Relaxed point defects in Sn5ZrZnO13 (C2/m)

Each is one defect in a periodic cell, named by the atoms that it adds and removes. Nearby atoms may have rearranged, and its site needn't be the most stable one. Unless it was free, the lattice is the bulk crystal's, which may come from another functional.

One interstitial Zr atom (O104Sn40Zn8Zr9, charge +4), loosely relaxed in r2SCAN:
161
Lattice="-0.4935 -6.4234 6.7623 0.4935 -6.4234 -6.7623 22.7428 -1.6059 0.0767" pbc="T T T"
O 12.613 -8.025 -5.804
Sn 14.676 -8.007 -5.561
Zn 11.632 -6.29 -5.627
O 16.696 -8.013 -5.412
O 19.332 -8.056 -5.292
Sn 18.083 -6.427 -5.32
Sn 21.434 -8.034 -5.104
Sn 2.05 -8.034 -4.956
O 0.748 -6.425 -5.048
O 3.37 -6.431 -4.872
Sn 5.408 -6.435 -4.744
O 7.516 -6.46 -4.632
Zr 8.81 -8.047 -4.542
O 10.193 -6.455 -4.361
O 14.314 -9.636 -4.292
O 14.536 -6.453 -4.229
O 21.3 -9.637 -3.798
O 21.292 -6.431 -3.793
O 5.388 -8.03 -3.412
O 5.405 -4.834 -3.417
O 17.8 -9.635 -3.267
O 17.883 -6.45 -3.265
O 1.921 -8.034 -2.883
O 1.922 -4.827 -2.884
O 12.953 -11.23 -2.369
O 8.878 -7.998 -2.41
O 12.954 -8.04 -2.368
O 8.678 -4.879 -2.429
O 13.115 -4.645 -2.324
Zn 11.027 -11.353 -2.183
Zr 14.338 -9.636 -2.187
Zn 11.028 -7.919 -2.182
Zr 14.322 -6.468 -2.175
O 15.655 -11.218 -2.053
O 15.654 -8.053 -2.053
O 15.8 -5.019 -2.039
Zr 14.973 -3.214 -2.016
Sn 17.799 -11.228 -1.938
Sn 17.799 -8.041 -1.937
Sn 17.889 -4.866 -1.936
O 19.853 -11.238 -1.818
O 19.853 -8.037 -1.818
O 19.89 -4.794 -1.806
Sn 21.178 -9.638 -1.719
Sn 21.196 -6.441 -1.718
Sn 21.258 -3.215 -1.714
O 22.486 -11.237 -1.625
Sn 1.815 -9.639 -1.574
O 22.487 -8.041 -1.623
Sn 1.82 -6.429 -1.572
O 22.504 -4.842 -1.628
Sn 1.837 -3.222 -1.574
O 10.772 -3.215 -1.641
O 3.919 -3.218 -1.45
Sn 5.175 -11.251 -1.35
O 3.904 -9.642 -1.44
Sn 5.173 -8.033 -1.35
O 3.908 -6.422 -1.437
Sn 5.199 -4.821 -1.351
O 6.542 -9.642 -1.302
O 6.564 -3.221 -1.255
O 10.637 -9.637 -1.221
O 6.54 -6.437 -1.225
Sn 8.619 -3.217 -1.235
Sn 8.547 -9.641 -1.107
Sn 8.558 -6.414 -1.07
Zn 11.626 -4.816 -0.97
O 10.652 -6.493 -0.853
O 17.435 -3.212 -0.69
O 17.718 -12.818 -0.617
O 17.651 -9.635 -0.623
O 17.718 -6.452 -0.616
O 1.748 -11.244 -0.261
O 1.746 -8.035 -0.26
O 1.745 -4.824 -0.261
O 1.73 -1.614 -0.264
O 14.079 -12.787 -0.088
O 14.08 -6.485 -0.087
O 14.288 -3.211 -0.1
O 13.922 -9.638 -0.037
O 8.552 -11.234 0.2
Zn 11.802 -9.642 0.207
O 8.551 -8.05 0.201
O 8.69 -4.742 0.175
O 8.69 -1.694 0.175
O 20.979 -12.846 0.348
O 20.979 -6.429 0.349
O 21.017 -3.214 0.342
O 20.977 -9.637 0.354
O 5.084 -11.243 0.72
O 5.086 -8.045 0.721
O 5.084 -4.817 0.722
O 5.089 -1.624 0.722
O 12.12 -4.828 0.958
Zn 11.14 -6.565 1.136
Sn 14.182 -4.841 1.201
Sn 14.208 -11.26 1.307
O 16.216 -11.233 1.327
Sn 14.206 -8.014 1.307
O 16.216 -8.038 1.325
Sn 17.589 -6.419 1.443
O 16.202 -4.833 1.35
Sn 17.539 -3.212 1.431
Sn 17.574 -9.635 1.451
O 12.102 -8.22 1.549
O 18.838 -4.792 1.472
O 18.839 -11.23 1.59
O 12.101 -11.058 1.551
O 18.839 -8.041 1.59
Sn 20.946 -11.243 1.667
O 0.258 -9.642 1.711
Sn 20.946 -8.032 1.667
O 0.258 -6.426 1.713
Sn 20.939 -4.817 1.659
O 0.254 -3.22 1.718
Sn 1.565 -11.247 1.807
Sn 1.562 -8.036 1.808
Sn 1.564 -4.821 1.807
O 2.88 -9.64 1.91
O 2.877 -6.431 1.899
O 2.876 -3.215 1.899
Zn 11.534 -3.215 1.876
Sn 4.923 -9.644 2.036
Sn 4.915 -6.43 2.019
Sn 4.916 -3.22 2.04
O 7.021 -6.4 2.132
O 7.034 -9.645 2.184
Zr 8.319 -4.816 2.22
O 7.025 -3.22 2.214
Zr 8.29 -11.275 2.272
Zr 8.288 -8.013 2.271
O 9.751 -9.641 2.409
O 9.697 -6.41 2.397
O 14.045 -6.396 2.532
O 9.753 -3.218 2.52
O 14.052 -9.637 2.653
O 20.836 -9.637 2.979
O 20.799 -6.421 2.97
Zr 11.635 -9.638 3.177
O 4.915 -8.03 3.346
O 4.891 -4.833 3.35
O 17.179 -9.635 3.528
O 17.389 -6.397 3.498
O 1.418 -8.035 3.88
O 1.434 -4.823 3.88
O 8.183 -7.982 4.332
O 12.62 -8.203 4.436
O 8.387 -4.862 4.353
Zr 13.826 -6.378 4.586
O 15.305 -7.829 4.724
Sn 17.396 -7.982 4.827
O 19.397 -8.058 4.956
Sn 20.7 -6.413 5.045
O 22.01 -8.011 5.135
Sn 1.341 -6.428 5.191
O 3.421 -6.442 5.327
Sn 4.712 -8.044 5.412
O 6.049 -6.423 5.535
Sn 8.068 -6.449 5.691
Zn 11.134 -8.038 5.792
O 10.16 -6.36 5.907

One interstitial Sn atom (O104Sn41Zn8Zr8, charge +4), loosely relaxed in r2SCAN:
161
Lattice="-0.4935 -6.4234 6.7623 0.4935 -6.4234 -6.7623 22.7428 -1.6059 0.0767" pbc="T T T"
Zn 11.615 -6.403 -5.774
Sn 14.677 -8.008 -5.622
O 16.698 -8.038 -5.454
O 19.334 -8.01 -5.251
Sn 18.035 -6.415 -5.333
Sn 21.417 -8.029 -5.114
O 0.741 -6.447 -5.064
Sn 2.054 -8.044 -4.972
O 3.349 -6.395 -4.886
Sn 5.348 -6.474 -4.758
O 7.434 -6.635 -4.67
Zr 8.907 -8.076 -4.516
O 10.132 -6.232 -4.418
O 14.346 -9.579 -4.275
O 14.547 -6.474 -4.247
O 21.313 -9.634 -3.803
O 21.334 -6.423 -3.802
O 5.571 -4.819 -3.467
O 5.347 -8.057 -3.432
O 17.869 -9.623 -3.271
O 17.823 -6.431 -3.266
Sn 11.052 -4.819 -3.182
O 1.952 -8.035 -2.897
O 1.904 -4.818 -2.908
O 8.662 -4.819 -2.611
O 8.724 -8.031 -2.46
O 12.981 -11.242 -2.435
O 13.078 -8.03 -2.293
O 15.716 -11.237 -2.158
Zr 14.499 -6.472 -2.185
O 12.903 -4.817 -2.231
Zr 14.49 -3.162 -2.186
Zr 14.393 -9.654 -2.145
O 15.706 -4.814 -2.123
Sn 17.827 -11.24 -1.965
O 15.73 -8.075 -2.049
Sn 17.831 -4.815 -1.959
Zn 11.146 -11.24 -1.909
Sn 17.841 -8.033 -1.937
O 19.871 -11.243 -1.822
O 19.876 -8.024 -1.819
O 19.871 -4.819 -1.832
Sn 21.189 -9.637 -1.73
Sn 21.198 -6.423 -1.729
Sn 21.193 -3.212 -1.729
O 22.498 -11.238 -1.643
Sn 1.817 -9.639 -1.585
O 22.496 -8.033 -1.636
Sn 1.814 -6.422 -1.594
O 22.497 -4.814 -1.633
Sn 1.815 -3.215 -1.593
O 3.915 -6.404 -1.519
O 10.667 -6.216 -1.52
O 10.668 -3.424 -1.517
O 3.916 -3.233 -1.519
Sn 5.212 -11.243 -1.365
O 3.914 -9.661 -1.397
Sn 5.164 -8.028 -1.375
Sn 5.203 -4.819 -1.382
O 6.545 -9.618 -1.293
O 6.542 -6.43 -1.268
O 6.543 -3.209 -1.269
Sn 8.562 -9.608 -1.153
Sn 8.569 -6.413 -1.215
Sn 8.571 -3.226 -1.214
Zn 11.567 -7.906 -1.127
O 10.626 -9.635 -0.923
O 17.66 -12.833 -0.642
O 17.666 -9.646 -0.642
O 17.65 -6.413 -0.642
O 17.654 -3.218 -0.641
Zn 11.694 -4.827 -0.528
O 1.731 -11.241 -0.27
O 1.771 -8.026 -0.276
O 1.767 -4.819 -0.28
O 1.772 -1.611 -0.275
O 14.071 -12.757 -0.092
O 14.067 -9.723 -0.091
O 14.212 -6.379 -0.112
O 14.211 -3.25 -0.112
O 8.441 -11.243 0.143
O 8.674 -4.82 0.098
O 8.689 -7.975 0.157
O 8.69 -1.664 0.158
O 21.016 -12.843 0.341
O 21.001 -9.635 0.337
O 21.005 -6.423 0.337
O 21 -3.213 0.338
O 5.023 -8.001 0.685
O 5.107 -4.819 0.695
O 5.023 -1.637 0.685
O 5.329 -11.242 0.759
O 12.098 -7.964 0.877
O 12.1 -1.662 0.873
Zn 11.122 -9.647 0.995
Sn 14.184 -8.046 1.139
Sn 14.257 -4.815 1.247
Sn 14.132 -11.24 1.32
O 16.185 -11.237 1.342
O 16.206 -8.019 1.308
O 12.159 -4.816 1.253
Sn 17.548 -9.639 1.43
Sn 17.595 -6.431 1.432
O 16.242 -4.817 1.408
Sn 17.593 -3.203 1.432
O 18.828 -11.241 1.537
O 18.846 -8.043 1.511
O 18.858 -4.817 1.511
Sn 20.938 -8.03 1.649
O 11.968 -11.239 1.711
Sn 20.912 -11.236 1.651
O 0.243 -9.613 1.7
O 0.264 -6.416 1.699
Sn 20.943 -4.818 1.651
O 0.266 -3.219 1.7
Sn 1.489 -11.24 1.786
Sn 1.556 -8.016 1.79
Sn 1.574 -4.818 1.792
O 2.854 -9.663 1.875
O 2.894 -6.418 1.889
O 2.895 -3.219 1.888
Sn 4.853 -9.588 2.005
Sn 4.948 -6.412 2.008
Sn 4.949 -3.226 2.008
Zr 7.743 -11.244 2.055
O 6.941 -9.427 2.092
Zn 11.668 -6.517 2.133
O 7.088 -6.413 2.143
O 7.088 -3.223 2.142
Zn 11.664 -3.111 2.118
Zr 8.413 -7.986 2.246
Zr 8.412 -4.817 2.192
O 9.638 -9.828 2.346
O 9.783 -6.413 2.443
O 9.784 -3.222 2.443
O 14.052 -9.58 2.513
O 13.856 -6.475 2.487
O 20.827 -9.631 2.962
O 20.825 -6.425 2.96
O 4.855 -8.005 3.331
O 4.939 -4.819 3.335
O 17.337 -9.623 3.497
O 17.373 -6.434 3.492
O 1.456 -8.026 3.866
O 1.449 -4.819 3.871
O 8.232 -8.031 4.302
O 8.445 -4.819 4.338
O 12.582 -8.02 4.463
Zr 13.907 -6.402 4.618
O 15.235 -7.986 4.714
Sn 17.347 -8.022 4.826
O 19.382 -8.029 4.953
Sn 20.702 -6.422 5.033
O 22.004 -8.031 5.124
Sn 1.323 -6.422 5.178
Sn 4.672 -8.035 5.388
O 3.421 -6.402 5.367
O 6.052 -6.444 5.469
Zn 11.072 -8.157 5.632
Sn 8.069 -6.454 5.61
O 10.133 -6.426 5.833

One interstitial Sn atom (O104Sn41Zn8Zr8, charge +2), loosely relaxed in r2SCAN:
161
Lattice="-0.4935 -6.4234 6.7623 0.4935 -6.4234 -6.7623 22.7428 -1.6059 0.0767" pbc="T T T"
O 12.664 -8.007 -5.77
Zn 11.681 -6.321 -5.607
Sn 14.701 -8.016 -5.461
O 16.747 -8.009 -5.359
O 19.364 -8.059 -5.273
Sn 18.098 -6.428 -5.289
Sn 21.431 -8.035 -5.102
O 0.743 -6.425 -5.062
Sn 2.036 -8.034 -4.982
O 3.346 -6.43 -4.917
Sn 5.38 -6.429 -4.782
Zr 8.761 -8.028 -4.566
O 7.44 -6.433 -4.601
O 10.112 -6.433 -4.503
O 14.514 -9.64 -4.189
O 14.571 -6.426 -4.17
O 21.332 -9.638 -3.791
O 21.328 -6.433 -3.786
O 5.294 -8.03 -3.465
O 5.303 -4.826 -3.466
O 17.89 -9.637 -3.232
O 17.966 -6.456 -3.23
O 1.914 -8.033 -2.91
O 1.915 -4.826 -2.91
O 8.898 -7.988 -2.454
O 8.784 -4.804 -2.472
O 13.017 -11.258 -2.274
O 13.023 -8.017 -2.266
Zn 11.117 -11.34 -2.066
Zr 14.359 -9.638 -2.11
Zr 14.416 -6.461 -2.103
O 13.282 -4.702 -2.073
O 15.734 -11.214 -2.012
O 15.736 -8.067 -2.01
Zn 11.137 -7.938 -2.004
O 15.89 -4.99 -2.038
Sn 17.819 -11.23 -1.909
Sn 17.82 -8.046 -1.906
Sn 17.928 -4.861 -1.914
Zr 14.972 -3.212 -1.91
O 19.881 -11.239 -1.803
O 19.882 -8.036 -1.8
O 19.929 -4.799 -1.783
Sn 21.182 -9.639 -1.716
Sn 21.204 -6.442 -1.714
Sn 21.268 -3.216 -1.711
O 22.494 -11.235 -1.631
Sn 1.805 -9.639 -1.598
O 22.495 -8.043 -1.63
Sn 1.807 -6.429 -1.596
O 22.516 -4.842 -1.637
Sn 1.828 -3.221 -1.597
O 3.874 -9.643 -1.47
O 3.875 -6.417 -1.46
O 3.888 -3.217 -1.466
Sn 5.15 -11.254 -1.405
O 6.488 -9.638 -1.4
Sn 5.143 -8.026 -1.405
O 6.505 -6.431 -1.363
Sn 5.175 -4.819 -1.401
O 6.519 -3.219 -1.342
Sn 8.486 -9.638 -1.185
O 10.575 -9.645 -1.205
Sn 8.537 -6.393 -1.155
Sn 8.57 -3.217 -1.169
Zn 11.664 -4.816 -1.02
O 10.611 -6.453 -0.851
O 10.587 -3.216 -0.737
O 17.778 -12.823 -0.585
O 17.732 -9.639 -0.584
O 17.773 -6.45 -0.586
O 17.507 -3.216 -0.648
O 1.733 -11.243 -0.286
O 1.732 -8.034 -0.285
O 1.728 -4.824 -0.285
O 1.716 -1.613 -0.288
O 14.211 -12.81 -0.015
O 14.194 -9.645 0.006
O 14.224 -6.464 -0.017
O 14.394 -3.22 0.023
O 8.395 -11.254 0.094
O 8.405 -8.024 0.097
O 8.421 -4.811 0.144
O 8.427 -1.626 0.145
O 21.048 -3.216 0.346
O 21.013 -12.847 0.351
O 21.012 -9.639 0.357
O 21.016 -6.429 0.352
Zn 11.147 -9.654 0.569
O 5.056 -11.244 0.664
O 5.048 -8.04 0.663
O 5.061 -4.821 0.672
O 5.056 -1.616 0.671
O 12.175 -4.852 0.993
Zn 11.183 -6.531 1.164
Sn 14.227 -11.24 1.315
Sn 14.223 -8.041 1.306
Sn 14.21 -4.843 1.306
Zn 11.184 -3.22 1.312
O 16.263 -11.241 1.404
O 12.148 -11.102 1.441
O 12.145 -8.179 1.408
O 16.262 -8.038 1.4
O 16.253 -4.847 1.411
Sn 17.592 -9.639 1.482
Sn 17.603 -6.428 1.473
O 18.87 -4.797 1.491
Sn 17.552 -3.216 1.465
O 18.876 -11.236 1.598
O 18.877 -8.041 1.593
Sn 20.944 -11.244 1.669
O 0.253 -9.642 1.698
Sn 20.944 -8.033 1.667
O 0.253 -6.428 1.699
Sn 20.937 -4.818 1.661
O 0.249 -3.219 1.704
Sn 1.549 -11.246 1.781
Sn 1.548 -8.036 1.782
Sn 1.546 -4.822 1.781
O 2.855 -9.641 1.858
O 9.601 -9.646 1.931
O 2.852 -6.429 1.855
O 2.851 -3.216 1.852
Sn 4.893 -9.642 1.99
Sn 4.887 -6.433 1.98
Sn 4.886 -3.217 1.991
Zr 8.265 -11.247 2.192
O 6.947 -9.635 2.185
Zr 8.278 -8.036 2.195
O 6.947 -6.437 2.157
Zr 8.249 -4.828 2.192
O 6.945 -3.212 2.224
O 9.624 -6.412 2.281
O 9.62 -3.224 2.372
O 14.068 -6.438 2.592
O 14.075 -9.635 2.71
O 20.867 -9.638 2.985
O 20.834 -6.422 2.976
Sn 11.722 -9.637 3.224
O 4.807 -8.034 3.297
O 4.81 -4.831 3.298
O 17.472 -6.398 3.533
O 17.337 -9.637 3.556
O 1.412 -8.035 3.853
O 1.424 -4.822 3.853
O 8.294 -8.053 4.293
O 8.395 -4.867 4.306
O 12.791 -8.153 4.699
O 15.396 -7.859 4.734
Zr 13.915 -6.393 4.66
Sn 17.434 -7.991 4.851
O 19.435 -8.056 4.98
Sn 20.708 -6.411 5.048
O 22.02 -8.011 5.128
Sn 1.329 -6.427 5.167
O 3.389 -6.441 5.302
Sn 4.687 -8.041 5.362
O 6.015 -6.429 5.4
Sn 8.046 -6.464 5.61
Zn 11.162 -8.035 5.739
O 10.122 -6.388 5.901

One interstitial Sn atom (O104Sn41Zn8Zr8, charge +3, atomic moments summing to 0.8 μB), loosely relaxed in r2SCAN:
161
Lattice="-0.4935 -6.4234 6.7623 0.4935 -6.4234 -6.7623 22.7428 -1.6059 0.0767" pbc="T T T"
O 12.654 -8.006 -5.785
Zn 11.674 -6.32 -5.589
Sn 14.693 -8.016 -5.501
O 16.73 -8.006 -5.399
O 19.353 -8.063 -5.299
Sn 18.102 -6.429 -5.318
Sn 21.434 -8.036 -5.108
O 0.747 -6.422 -5.054
Sn 2.036 -8.032 -4.971
O 3.357 -6.431 -4.899
Sn 5.389 -6.425 -4.756
O 7.47 -6.41 -4.58
Zr 8.749 -8.032 -4.534
O 10.149 -6.456 -4.428
O 14.515 -9.638 -4.231
O 14.555 -6.414 -4.22
O 21.318 -9.638 -3.799
O 21.31 -6.433 -3.794
O 5.327 -8.025 -3.434
O 5.346 -4.824 -3.434
O 17.855 -9.638 -3.26
O 17.938 -6.456 -3.26
O 1.921 -8.033 -2.898
O 1.926 -4.826 -2.898
O 8.867 -7.985 -2.42
O 8.784 -4.822 -2.42
O 12.996 -11.258 -2.324
O 12.996 -8.017 -2.324
Zr 14.332 -9.638 -2.159
Zr 14.39 -6.472 -2.158
O 13.203 -4.66 -2.202
Zn 11.092 -11.342 -2.094
Zn 11.095 -7.929 -2.085
O 15.702 -11.224 -2.047
O 15.703 -8.053 -2.047
O 15.859 -5.01 -2.048
Sn 17.814 -11.23 -1.933
Sn 17.815 -8.046 -1.934
Sn 17.921 -4.868 -1.938
Zr 15.013 -3.215 -1.937
O 19.87 -11.239 -1.814
O 19.871 -8.038 -1.814
O 19.917 -4.795 -1.795
Sn 21.181 -9.639 -1.722
Sn 21.203 -6.443 -1.72
Sn 21.271 -3.216 -1.717
O 22.49 -11.237 -1.634
Sn 1.804 -9.639 -1.588
O 22.492 -8.043 -1.633
Sn 1.807 -6.429 -1.586
O 22.514 -4.845 -1.639
Sn 1.833 -3.222 -1.585
O 3.88 -9.642 -1.452
Sn 5.146 -11.255 -1.374
O 6.492 -9.639 -1.353
Sn 5.141 -8.026 -1.374
O 3.885 -6.416 -1.44
Sn 5.181 -4.821 -1.368
O 3.901 -3.217 -1.441
O 6.519 -6.439 -1.301
O 6.532 -3.22 -1.3
Sn 8.481 -9.639 -1.16
O 10.578 -9.637 -1.231
Sn 8.543 -6.407 -1.094
Sn 8.572 -3.219 -1.139
Zn 11.655 -4.841 -1.024
O 10.626 -6.483 -0.834
O 10.609 -3.217 -0.794
O 17.448 -3.216 -0.688
O 17.757 -12.823 -0.614
O 17.696 -9.637 -0.615
O 17.757 -6.454 -0.614
O 1.739 -11.244 -0.276
O 1.736 -8.035 -0.275
O 1.733 -4.825 -0.273
O 1.718 -1.613 -0.278
O 14.154 -12.819 -0.074
O 14.156 -6.459 -0.072
O 14.157 -9.639 -0.033
O 14.345 -3.216 -0.041
O 8.488 -11.224 0.166
O 8.488 -8.057 0.168
O 8.467 -4.809 0.188
O 8.467 -1.628 0.186
O 21.002 -12.848 0.345
O 21.004 -6.43 0.346
O 21.045 -3.216 0.339
O 21.003 -9.639 0.351
Zn 11.105 -9.64 0.538
O 5.074 -11.24 0.696
O 5.073 -8.043 0.696
O 5.083 -4.822 0.706
O 5.086 -1.614 0.705
O 12.162 -4.853 0.978
Zn 11.179 -6.536 1.183
Sn 14.233 -11.245 1.255
Sn 14.232 -8.035 1.257
Sn 14.2 -4.839 1.264
Zn 11.171 -3.22 1.301
O 16.255 -11.243 1.357
O 16.255 -8.034 1.358
Sn 17.608 -6.424 1.445
O 16.236 -4.848 1.365
Sn 17.543 -3.215 1.437
O 12.134 -11.069 1.46
Sn 17.592 -9.639 1.454
O 12.134 -8.21 1.461
O 18.859 -4.79 1.465
O 18.867 -11.234 1.583
O 18.867 -8.043 1.582
Sn 20.949 -11.244 1.663
O 0.259 -9.642 1.704
Sn 20.948 -8.034 1.663
O 0.257 -6.43 1.708
Sn 20.939 -4.817 1.655
O 0.25 -3.22 1.712
Sn 1.56 -11.244 1.792
Sn 1.558 -8.037 1.793
Sn 1.55 -4.823 1.792
O 2.874 -9.64 1.88
O 2.864 -6.43 1.873
O 2.857 -3.214 1.868
Sn 4.918 -9.641 2.017
Sn 4.896 -6.435 2.008
Sn 4.885 -3.217 2.02
O 9.763 -9.64 2.149
O 7.012 -9.64 2.203
O 6.977 -6.447 2.183
Zr 8.252 -4.824 2.229
Zr 8.296 -11.263 2.262
Zr 8.297 -8.018 2.264
O 9.654 -6.4 2.344
O 6.957 -3.216 2.252
O 9.636 -3.217 2.408
O 14.062 -6.442 2.542
O 14.077 -9.641 2.676
O 20.856 -9.639 2.978
O 20.816 -6.422 2.968
Sn 11.843 -9.641 3.136
O 4.855 -8.036 3.329
O 4.835 -4.833 3.328
O 17.271 -9.639 3.532
O 17.445 -6.397 3.504
O 1.42 -8.036 3.866
O 1.434 -4.823 3.865
O 8.29 -8.039 4.343
O 8.375 -4.87 4.343
O 12.709 -8.195 4.559
Zr 13.895 -6.382 4.604
O 15.365 -7.843 4.714
Sn 17.426 -7.986 4.825
O 19.422 -8.061 4.966
Sn 20.705 -6.412 5.042
O 22.017 -8.009 5.124
Sn 1.331 -6.428 5.177
O 3.399 -6.445 5.323
Sn 4.694 -8.041 5.395
O 6.029 -6.419 5.46
Zn 11.16 -8.016 5.736
Sn 8.053 -6.452 5.667
O 10.135 -6.371 5.92

O in place of one Zn atom (O105Sn40Zn7Zr8, charge +2), loosely relaxed in r2SCAN:
160
Lattice="-0.4935 -6.4234 6.7623 0.4935 -6.4234 -6.7623 22.7428 -1.6059 0.0767" pbc="T T T"
Sn 14.821 -7.968 -5.562
O 12.308 -7.726 -5.5
O 16.819 -8.004 -5.437
O 19.395 -8.012 -5.265
Sn 21.446 -8.02 -5.12
O 0.753 -6.423 -5.05
Sn 2.04 -8.028 -4.96
O 3.366 -6.433 -4.872
O 11.847 -6.663 -4.758
O 10.502 -6.621 -4.668
Sn 5.41 -6.442 -4.717
Zr 8.657 -8.164 -4.495
O 7.544 -6.429 -4.539
O 14.475 -9.549 -4.315
O 14.597 -6.396 -4.291
O 21.34 -9.628 -3.81
O 21.342 -6.413 -3.809
O 5.362 -8.046 -3.408
O 5.332 -4.841 -3.409
O 17.937 -9.612 -3.295
O 17.931 -6.396 -3.293
O 1.915 -8.035 -2.889
O 1.919 -4.824 -2.888
O 8.742 -8.041 -2.409
O 8.767 -4.868 -2.405
O 13.114 -4.787 -2.257
O 13.108 -11.216 -2.202
O 15.777 -11.215 -2.153
Zr 14.428 -9.611 -2.208
O 13.113 -7.993 -2.223
Zr 14.455 -6.397 -2.198
Zr 14.442 -3.181 -2.231
O 15.787 -8.01 -2.139
O 15.78 -4.774 -2.099
Sn 17.833 -11.216 -1.981
Sn 17.84 -8.006 -1.978
Sn 17.839 -4.79 -1.975
O 19.884 -11.228 -1.831
O 19.887 -8.016 -1.828
O 19.887 -4.804 -1.83
Sn 21.19 -9.627 -1.74
Sn 21.191 -6.413 -1.74
O 22.493 -11.235 -1.645
Sn 1.805 -9.64 -1.577
O 22.493 -8.023 -1.649
Sn 1.802 -6.431 -1.577
O 22.491 -4.81 -1.647
Sn 1.799 -3.217 -1.577
O 3.878 -9.646 -1.425
O 3.874 -6.447 -1.431
O 3.868 -3.226 -1.42
Sn 5.162 -11.256 -1.34
O 6.499 -9.654 -1.252
Sn 5.171 -8.047 -1.334
O 6.494 -6.437 -1.263
Sn 5.149 -4.84 -1.337
O 6.479 -3.244 -1.274
Zn 11.569 -4.828 -1.174
Sn 8.547 -9.662 -1.089
Zn 11.572 -8.076 -1.132
Sn 8.536 -6.454 -1.085
Sn 8.511 -3.253 -1.095
Zn 11.59 -11.342 -1.028
O 10.571 -9.68 -0.766
O 10.576 -6.443 -0.8
O 10.581 -3.174 -0.841
O 17.732 -12.82 -0.662
O 17.722 -9.612 -0.662
O 17.715 -6.398 -0.661
O 17.735 -3.184 -0.66
O 1.726 -11.246 -0.264
O 1.72 -8.035 -0.265
O 1.72 -4.825 -0.265
O 1.72 -1.611 -0.264
O 14.252 -12.854 -0.121
O 14.314 -9.611 -0.125
O 14.287 -6.379 -0.122
O 14.159 -3.092 -0.116
O 8.456 -11.286 0.236
O 8.417 -8.062 0.211
O 8.445 -4.839 0.216
O 8.394 -1.645 0.213
O 21.038 -12.836 0.331
O 21.037 -9.623 0.33
O 21.036 -6.413 0.329
O 21.035 -3.203 0.33
O 5.064 -11.262 0.736
O 5.041 -8.052 0.736
O 5.018 -4.838 0.729
O 5.076 -1.624 0.739
O 12.198 -11.205 0.903
O 12.175 -8.046 0.937
O 12.137 -4.756 0.907
Sn 14.257 -11.216 1.171
Sn 14.225 -7.995 1.177
Sn 14.187 -4.757 1.161
Zn 11.048 -3.187 1.151
O 16.286 -11.229 1.311
Zn 11.182 -9.667 1.304
O 16.263 -8.003 1.327
Zn 11.202 -6.414 1.258
O 16.24 -4.763 1.314
Sn 17.636 -12.818 1.406
Sn 17.595 -9.608 1.403
Sn 17.571 -6.395 1.401
Sn 17.62 -3.196 1.406
O 18.894 -11.208 1.497
O 18.874 -8.001 1.491
O 18.879 -4.809 1.491
Sn 20.95 -11.228 1.642
Sn 20.934 -8.018 1.64
Sn 20.944 -4.81 1.64
O 0.257 -9.639 1.712
O 0.247 -6.424 1.71
O 0.253 -3.211 1.709
Sn 1.552 -11.248 1.803
Sn 1.539 -8.03 1.802
Sn 1.539 -4.823 1.802
O 2.847 -9.642 1.888
O 2.85 -6.432 1.89
O 2.844 -3.214 1.89
Sn 4.868 -9.654 2.042
Sn 4.886 -6.442 2.046
Sn 4.863 -3.238 2.041
O 6.951 -9.675 2.218
O 6.948 -6.443 2.218
O 6.932 -3.276 2.211
Zr 8.23 -11.163 2.279
Zr 8.279 -8.021 2.284
O 9.639 -6.471 2.346
Zr 8.32 -4.879 2.324
O 9.59 -3.229 2.34
O 9.634 -9.637 2.374
O 14.086 -9.615 2.466
O 14.033 -6.37 2.454
O 20.847 -9.622 2.953
O 20.844 -6.413 2.952
O 4.822 -8.054 3.356
O 4.808 -4.836 3.357
O 17.426 -9.611 3.467
O 17.423 -6.398 3.464
O 1.419 -8.034 3.874
O 1.42 -4.822 3.874
O 8.196 -8.09 4.362
O 12.595 -8.009 4.406
O 8.141 -4.826 4.374
Zr 13.936 -6.391 4.527
O 15.279 -7.998 4.647
Sn 17.338 -8.003 4.783
O 19.389 -8.015 4.928
Sn 20.695 -9.623 5.022
Sn 20.694 -6.413 5.022
Zn 10.844 -8.041 5.061
O 21.998 -8.021 5.118
Sn 1.309 -6.428 5.186
O 3.379 -6.438 5.344
Sn 4.662 -8.047 5.423
O 5.989 -6.446 5.499
Sn 8.024 -6.457 5.673
O 10.035 -6.478 5.672
